Relaxed crystal structures

Mn2TaSi (Fm-3m), relaxed in r2SCAN+rVV10:
{"group": "Fm-3m", "cell": {"a": 5.817}, "sites": [["Ta", "4a", 0, 0, 0], ["Si", "4b", 0.5, 0.5, 0.5], ["Mn", "8c", 0.25, 0.25, 0.25]]}

Ta4Fe3CoSi4 (Pm), relaxed in r2SCAN+rVV10:
{"group": "Pm", "cell": {"a": 6.243, "b": 3.548, "c": 7.232, "beta": 89.3}, "sites": [["Ta", "1a", 0.025, 0, 0.675], ["Ta", "1b", 0.4671, 0.5, 0.1709], ["Ta", "1b", 0.9629, 0.5, 0.3233], ["Ta", "1a", 0.5195, 0, 0.8316], ["Co", "1a", 0.1337, 0, 0.0617], ["Fe", "1b", 0.3529, 0.5, 0.564], ["Fe", "1b", 0.8523, 0.5, 0.9318], ["Fe", "1a", 0.6307, 0, 0.4359], ["Si", "1a", 0.7686, 0, 0.1229], ["Si", "1b", 0.726, 0.5, 0.628], ["Si", "1b", 0.2198, 0.5, 0.8829], ["Si", "1a", 0.2591, 0, 0.3655]]}

Ta5Mo3AsSe15 (Cm), relaxed in r2SCAN+rVV10:
{"group": "Cm", "cell": {"a": 11.805, "b": 13.588, "c": 6.733, "beta": 107.04}, "sites": [["Mo", "2a", 0.004, 0, 0], ["Mo", "4b", 0.2446, 0.1188, 0.0018], ["Ta", "2a", -0.0142, 0.5, 0.0005], ["Ta", "4b", -0.0023, 0.2414, 0.0007], ["Ta", "4b", 0.2564, 0.3762, 0], ["As", "2a", 0.2094, 0, 0.2646], ["Se", "2a", 0.2022, 0.5, 0.2533], ["Se", "4b", 0.2097, 0.2498, 0.2541], ["Se", "4b", 0.4549, 0.1281, 0.2578], ["Se", "4b", 0.4627, 0.379, 0.2656], ["Se", "2a", 0.1218, 0, 0.7406], ["Se", "2a", 0.1182, 0.5, 0.7476], ["Se", "4b", 0.125, 0.2499, 0.7479], ["Se", "4b", 0.3693, 0.1275, 0.745], ["Se", "4b", 0.3737, 0.3785, 0.7357]]}

Ta8Mo4AsSe23 (Cm), relaxed in r2SCAN+rVV10:
{"group": "Cm", "cell": {"a": 11.827, "b": 20.441, "c": 6.707, "beta": 107.09}, "sites": [["Mo", "2a", 0.006, 0, 0], ["Mo", "4b", 0.2559, 0.0827, -0.0016], ["Mo", "2a", 0.0036, 0.5, -0.0034], ["Ta", "4b", 0.0116, 0.1608, -0.0034], ["Ta", "4b", 0.0003, 0.3394, -0.0055], ["Ta", "4b", 0.258, 0.2451, -0.0049], ["Ta", "4b", 0.2498, 0.422, -0.0029], ["As", "2a", 0.2124, 0, 0.2441], ["Se", "4b", 0.2188, 0.1647, 0.2604], ["Se", "4b", 0.2149, 0.3321, 0.2483], ["Se", "2a", 0.2107, 0.5, 0.2654], ["Se", "4b", 0.4633, 0.0813, 0.258], ["Se", "4b", 0.4688, 0.251, 0.2505], ["Se", "4b", 0.4629, 0.4183, 0.2561], ["Se", "2a", 0.1302, 0, 0.747], ["Se", "4b", 0.1303, 0.1642, 0.7334], ["Se", "4b", 0.1311, 0.3325, 0.743], ["Se", "2a", 0.1215, 0.5, 0.7296], ["Se", "4b", 0.3751, 0.0801, 0.7347], ["Se", "4b", 0.3838, 0.2511, 0.7412], ["Se", "4b", 0.3774, 0.4184, 0.7398]]}

Ta8Mo4SbSe23 (Cm), relaxed in r2SCAN+rVV10:
{"group": "Cm", "cell": {"a": 11.853, "b": 20.454, "c": 6.706, "beta": 106.92}, "sites": [["Mo", "2a", 0.0053, 0, 0.0041], ["Mo", "4b", 0.2609, 0.0841, 0.0032], ["Mo", "2a", 0.006, 0.5, 0], ["Ta", "4b", 0.0148, 0.1597, 0.0005], ["Ta", "4b", 0.0039, 0.3387, -0.0019], ["Ta", "4b", 0.2621, 0.2456, -0.0012], ["Ta", "4b", 0.2534, 0.4222, 0.0004], ["Sb", "2a", 0.2223, 0, 0.2963], ["Se", "4b", 0.2214, 0.1655, 0.2639], ["Se", "4b", 0.2176, 0.3322, 0.2517], ["Se", "2a", 0.2131, 0.5, 0.2682], ["Se", "4b", 0.4674, 0.0818, 0.2628], ["Se", "4b", 0.472, 0.2513, 0.2541], ["Se", "4b", 0.465, 0.4181, 0.2617], ["Se", "2a", 0.1356, 0, 0.7634], ["Se", "4b", 0.135, 0.1647, 0.7386], ["Se", "4b", 0.135, 0.3325, 0.7468], ["Se", "2a", 0.1251, 0.5, 0.7336], ["Se", "4b", 0.3793, 0.0803, 0.7407], ["Se", "4b", 0.3884, 0.2516, 0.7453], ["Se", "4b", 0.3805, 0.4184, 0.7429]]}

Ta8Mo4AsS23 (Cm), relaxed in r2SCAN:
{"group": "Cm", "cell": {"a": 11.434, "b": 19.771, "c": 6.646, "beta": 106.83}, "sites": [["Mo", "2a", 0.0083, 0, 0.0078], ["Mo", "2a", 0, 0.5, 0], ["Mo", "4b", 0.2509, 0.2493, 0.0028], ["Ta", "4b", 0.0051, 0.1658, 0.0025], ["Ta", "4b", 0.0056, 0.3341, 0.002], ["Ta", "4b", 0.2554, 0.0812, -0.0015], ["Ta", "4b", 0.2489, 0.4166, 0.0015], ["As", "2a", 0.207, 0, 0.2835], ["S", "4b", 0.2129, 0.166, 0.2441], ["S", "4b", 0.2119, 0.3317, 0.2474], ["S", "2a", 0.2072, 0.5, 0.245], ["S", "4b", 0.4617, 0.0823, 0.2443], ["S", "4b", 0.4582, 0.25, 0.2428], ["S", "4b", 0.4582, 0.4171, 0.2449], ["S", "2a", 0.1254, 0, 0.7584], ["S", "4b", 0.1311, 0.1666, 0.7582], ["S", "4b", 0.1301, 0.3314, 0.7571], ["S", "2a", 0.1264, 0.5, 0.7575], ["S", "4b", 0.3803, 0.083, 0.7558], ["S", "4b", 0.3776, 0.25, 0.763], ["S", "4b", 0.3795, 0.4175, 0.7625]]}

GeTa4Mo4Se15 (Cm), relaxed in r2SCAN:
{"group": "Cm", "cell": {"a": 11.887, "b": 13.746, "c": 6.96, "beta": 107.38}, "sites": [["Mo", "2a", 0, 0, -0.0002], ["Mo", "4b", 0.2811, 0.1343, -0.0007], ["Mo", "2a", 0.004, 0.5, 0], ["Ta", "4b", 0.0137, 0.2455, -0.001], ["Ta", "4b", 0.2654, 0.3744, 0.0001], ["Ge", "2a", 0.2126, 0, 0.1806], ["Se", "2a", 0.2172, 0.5, 0.2432], ["Se", "4b", 0.2258, 0.2488, 0.2472], ["Se", "4b", 0.4785, 0.126, 0.2524], ["Se", "4b", 0.4749, 0.3769, 0.2538], ["Se", "2a", 0.1468, 0, 0.7879], ["Se", "2a", 0.1333, 0.5, 0.757], ["Se", "4b", 0.139, 0.2492, 0.7504], ["Se", "4b", 0.3911, 0.1258, 0.7453], ["Se", "4b", 0.3859, 0.3763, 0.7453]]}

GeTa10Mo6Se31 (R3m), relaxed in r2SCAN+rVV10:
{"group": "R3m", "cell": {"a": 13.685, "c": 19.228}, "sites": [["Mo", "9b", 0.0908, -0.0908, 0], ["Mo", "9b", 0.5855, 0.4145, -0.0011], ["Ta", "9b", 0.8338, 0.1662, -0.0001], ["Ta", "18c", 0.3298, 0.9215, -0.0003], ["Ta", "3a", "1/3", "2/3", 0.0008], ["Ge", "3a", 0, 0, -0.0649], ["Se", "3a", 0, 0, 0.0738], ["Se", "18c", 0.25, 0.0012, 0.0883], ["Se", "18c", 0.2489, 0.0006, -0.0886], ["Se", "9b", 0.5013, 0.4987, 0.0836], ["Se", "9b", 0.501, 0.499, -0.0846], ["Se", "9b", 0.2497, 0.7503, 0.0856], ["Se", "9b", 0.2503, 0.7497, -0.0855], ["Se", "9b", 0.7488, 0.2512, 0.0845], ["Se", "9b", 0.7498, 0.2502, -0.0857]]}

GeTa16Mo8Se47 (Cm), relaxed in r2SCAN:
{"group": "Cm", "cell": {"a": 23.769, "b": 20.587, "c": 6.997, "beta": 106.87}, "sites": [["Mo", "2a", -0.008, 0, 0], ["Mo", "4b", 0.1291, 0.0905, -0.0035], ["Mo", "4b", 0.1254, 0.2506, -0.0026], ["Mo", "4b", 0.1237, 0.4167, -0.0018], ["Mo", "2a", 0.2503, 0, -0.0026], ["Ta", "4b", 0.0069, 0.1644, -0.0008], ["Ta", "4b", 0.0082, 0.3343, -0.0015], ["Ta", "2a", 0.0077, 0.5, -0.0017], ["Ta", "4b", 0.2469, 0.1612, -0.0036], ["Ta", "4b", 0.2454, 0.335, -0.0022], ["Ta", "2a", 0.2465, 0.5, -0.0017], ["Ta", "4b", 0.3722, 0.0811, -0.002], ["Ta", "4b", 0.3766, 0.2515, -0.0026], ["Ta", "4b", 0.376, 0.4214, -0.0005], ["Ge", "2a", 0.0994, 0, 0.1811], ["Se", "4b", 0.109, 0.1677, 0.2507], ["Se", "4b", 0.1084, 0.3333, 0.2507], ["Se", "2a", 0.1074, 0.5, 0.2513], ["Se", "4b", 0.2301, 0.0813, 0.2497], ["Se", "4b", 0.229, 0.2492, 0.2424], ["Se", "4b", 0.2271, 0.4171, 0.2483], ["Se", "2a", 0.3534, 0, 0.2508], ["Se", "4b", 0.3538, 0.1678, 0.2424], ["Se", "4b", 0.3533, 0.3339, 0.2415], ["Se", "2a", 0.3527, 0.5, 0.2524], ["Se", "4b", 0.4791, 0.0834, 0.239], ["Se", "4b", 0.4816, 0.2503, 0.2418], ["Se", "4b", 0.4803, 0.4156, 0.248], ["Se", "2a", 0.0647, 0, 0.7853], ["Se", "4b", 0.0649, 0.1681, 0.7452], ["Se", "4b", 0.0651, 0.3336, 0.7454], ["Se", "2a", 0.0641, 0.5, 0.7447], ["Se", "4b", 0.1869, 0.081, 0.7429], ["Se", "4b", 0.187, 0.2494, 0.7525], ["Se", "4b", 0.1845, 0.4173, 0.7483], ["Se", "2a", 0.3105, 0, 0.7456], ["Se", "4b", 0.3123, 0.1677, 0.7524], ["Se", "4b", 0.3119, 0.3342, 0.7548], ["Se", "2a", 0.3096, 0.5, 0.746], ["Se", "4b", 0.4381, 0.0834, 0.7579], ["Se", "4b", 0.4402, 0.2503, 0.7554], ["Se", "4b", 0.4376, 0.4157, 0.7509]]}

GeTa13Mo7Se39 (Pm), relaxed in r2SCAN:
{"group": "Pm", "cell": {"a": 11.903, "b": 17.145, "c": 6.992, "beta": 106.9}, "sites": [["Mo", "1a", -0.016, 0, 0], ["Mo", "2c", 0.2634, 0.1079, -0.0033], ["Mo", "2c", 0.2537, 0.3005, -0.0024], ["Mo", "1b", 0.2581, 0.5, -0.0023], ["Mo", "1a", 0.4982, 0, -0.0029], ["Ta", "2c", 0.0128, 0.1963, -0.0006], ["Ta", "2c", 0.0103, 0.3979, -0.0019], ["Ta", "2c", 0.4956, 0.1931, -0.0042], ["Ta", "2c", 0.4942, 0.4015, -0.0032], ["Ta", "2c", 0.748, 0.0936, -0.0014], ["Ta", "2c", 0.7572, 0.3, -0.0031], ["Ta", "1b", 0.7551, 0.5, -0.0029], ["Ge", "1a", 0.1961, 0, 0.1788], ["Se", "2c", 0.2188, 0.2005, 0.2474], ["Se", "2c", 0.2169, 0.4004, 0.2439], ["Se", "2c", 0.462, 0.0976, 0.252], ["Se", "2c", 0.4607, 0.2987, 0.242], ["Se", "1b", 0.4608, 0.5, 0.2513], ["Se", "1a", 0.705, 0, 0.2531], ["Se", "2c", 0.709, 0.2001, 0.2399], ["Se", "2c", 0.7097, 0.3994, 0.2427], ["Se", "2c", 0.959, 0.1006, 0.2474], ["Se", "2c", 0.9658, 0.2981, 0.2462], ["Se", "1b", 0.9657, 0.5, 0.2446], ["Se", "1a", 0.1308, 0, 0.7858], ["Se", "2c", 0.1323, 0.2011, 0.7483], ["Se", "2c", 0.1327, 0.4004, 0.7518], ["Se", "2c", 0.375, 0.0972, 0.7395], ["Se", "2c", 0.3765, 0.2988, 0.7516], ["Se", "1b", 0.3737, 0.5, 0.7431], ["Se", "1a", 0.6192, 0, 0.7438], ["Se", "2c", 0.6269, 0.1999, 0.7538], ["Se", "2c", 0.6259, 0.3994, 0.7515], ["Se", "2c", 0.8746, 0.1005, 0.7511], ["Se", "2c", 0.8816, 0.2979, 0.7505], ["Se", "1b", 0.8818, 0.5, 0.7511]]}

Ta8W4AsS23 (Cm), relaxed in r2SCAN:
{"group": "Cm", "cell": {"a": 11.423, "b": 19.753, "c": 6.63, "beta": 106.53}, "sites": [["W", "2a", 0.006, 0, 0], ["W", "4b", 0.253, 0.0822, -0.0007], ["W", "2a", 0.0006, 0.5, -0.002], ["Ta", "4b", 0.0102, 0.1602, -0.0027], ["Ta", "4b", 0, 0.3379, -0.0039], ["Ta", "4b", 0.2573, 0.246, -0.0028], ["Ta", "4b", 0.2485, 0.421, -0.0026], ["As", "2a", 0.2142, 0, 0.2731], ["S", "4b", 0.215, 0.1647, 0.2451], ["S", "4b", 0.2112, 0.3319, 0.2367], ["S", "2a", 0.2046, 0.5, 0.2478], ["S", "4b", 0.4579, 0.0812, 0.2427], ["S", "4b", 0.4655, 0.2518, 0.2378], ["S", "4b", 0.4585, 0.4187, 0.2414], ["S", "2a", 0.1308, 0, 0.7623], ["S", "4b", 0.1335, 0.1646, 0.7506], ["S", "4b", 0.1326, 0.3319, 0.757], ["S", "2a", 0.1217, 0.5, 0.7477], ["S", "4b", 0.3765, 0.0804, 0.7538], ["S", "4b", 0.3861, 0.2518, 0.7565], ["S", "4b", 0.3787, 0.4189, 0.7551]]}

Ta14W6AsS39 (Pm), relaxed in r2SCAN+rVV10:
{"group": "Pm", "cell": {"a": 11.38, "b": 16.444, "c": 6.409, "beta": 107.26}, "sites": [["W", "1a", 0.001, 0, 0], ["W", "2c", 0.2453, 0.0964, -0.0016], ["W", "2c", 0.0002, 0.1967, -0.0024], ["W", "1a", 0.4914, 0, -0.0033], ["Ta", "2c", 0.0003, 0.395, -0.0041], ["Ta", "2c", 0.2426, 0.2964, -0.0048], ["Ta", "1b", 0.2476, 0.5, -0.0049], ["Ta", "2c", 0.4967, 0.1952, -0.0043], ["Ta", "2c", 0.4988, 0.3985, -0.0047], ["Ta", "2c", 0.7453, 0.0995, -0.0033], ["Ta", "2c", 0.7526, 0.2958, -0.0037], ["Ta", "1b", 0.7504, 0.5, -0.0043], ["As", "1a", 0.211, 0, 0.2831], ["S", "2c", 0.2056, 0.1956, 0.2497], ["S", "2c", 0.2094, 0.3991, 0.2517], ["S", "2c", 0.4521, 0.0973, 0.2502], ["S", "2c", 0.4553, 0.2975, 0.2478], ["S", "1b", 0.4586, 0.5, 0.2498], ["S", "1a", 0.7015, 0, 0.2488], ["S", "2c", 0.7058, 0.199, 0.253], ["S", "2c", 0.7092, 0.3985, 0.2497], ["S", "2c", 0.9575, 0.0983, 0.2473], ["S", "2c", 0.9604, 0.2958, 0.2522], ["S", "1b", 0.9602, 0.5, 0.2473], ["S", "1a", 0.1213, 0, 0.749], ["S", "2c", 0.1203, 0.1948, 0.7445], ["S", "2c", 0.1235, 0.3991, 0.7398], ["S", "2c", 0.3672, 0.0967, 0.7445], ["S", "2c", 0.371, 0.2973, 0.7438], ["S", "1b", 0.3737, 0.5, 0.7413], ["S", "1a", 0.6176, 0, 0.7453], ["S", "2c", 0.6205, 0.1989, 0.7402], ["S", "2c", 0.6246, 0.3984, 0.7426], ["S", "2c", 0.875, 0.0982, 0.7485], ["S", "2c", 0.8752, 0.2955, 0.7418], ["S", "1b", 0.8763, 0.5, 0.7448]]}

Ta8Mo4AsSe23 (P1), relaxed in r2SCAN+rVV10:
{"group": "P1", "cell": {"a": 11.795, "b": 11.797, "c": 6.731, "alpha": 81.58, "beta": 107.14, "gamma": 119.9}, "sites": [["Mo", "1a", 0, 0, 0], ["Mo", "1a", 0.329, 0.1694, -0.0006], ["Mo", "1a", 0.165, 0.8378, 0.0009], ["Mo", "1a", 0.4954, 0.4977, -0.0013], ["Ta", "1a", 0.1775, 0.3301, -0.0011], ["Ta", "1a", 0.3253, 0.6619, -0.0026], ["Ta", "1a", 0.4835, -0.0014, -0.0011], ["Ta", "1a", 0.6519, 0.3358, -0.0024], ["Ta", "1a", 0.8308, 0.6782, -0.0005], ["Ta", "1a", 0.672, 0.8319, -0.0017], ["Ta", "1a", 0.8325, 0.1585, -0.0022], ["Ta", "1a", 0.0042, 0.5116, -0.0025], ["As", "1a", 0.2069, 0.0019, 0.2499], ["Se", "1a", 0.5366, 0.1676, 0.2599], ["Se", "1a", 0.3696, 0.8303, 0.2584], ["Se", "1a", 0.7079, 0.5054, 0.2572], ["Se", "1a", 0.3816, 0.3345, 0.2652], ["Se", "1a", 0.5392, 0.6657, 0.2514], ["Se", "1a", 0.6999, -0.002, 0.2527], ["Se", "1a", 0.8702, 0.3337, 0.2457], ["Se", "1a", 0.0412, 0.6707, 0.2574], ["Se", "1a", 0.8799, 0.8396, 0.2672], ["Se", "1a", 0.0439, 0.1664, 0.2565], ["Se", "1a", 0.2057, 0.4946, 0.2578], ["Se", "1a", 0.1232, 0.0023, 0.7474], ["Se", "1a", 0.4481, 0.1665, 0.7378], ["Se", "1a", 0.2824, 0.8318, 0.739], ["Se", "1a", 0.6212, 0.5055, 0.741], ["Se", "1a", 0.2911, 0.3341, 0.7327], ["Se", "1a", 0.4543, 0.6656, 0.7452], ["Se", "1a", 0.6144, -0.0023, 0.7443], ["Se", "1a", 0.7868, 0.3337, 0.7493], ["Se", "1a", 0.9546, 0.6717, 0.7412], ["Se", "1a", 0.7901, 0.8387, 0.7314], ["Se", "1a", 0.9569, 0.1661, 0.7408], ["Se", "1a", 0.1179, 0.4939, 0.7389]]}
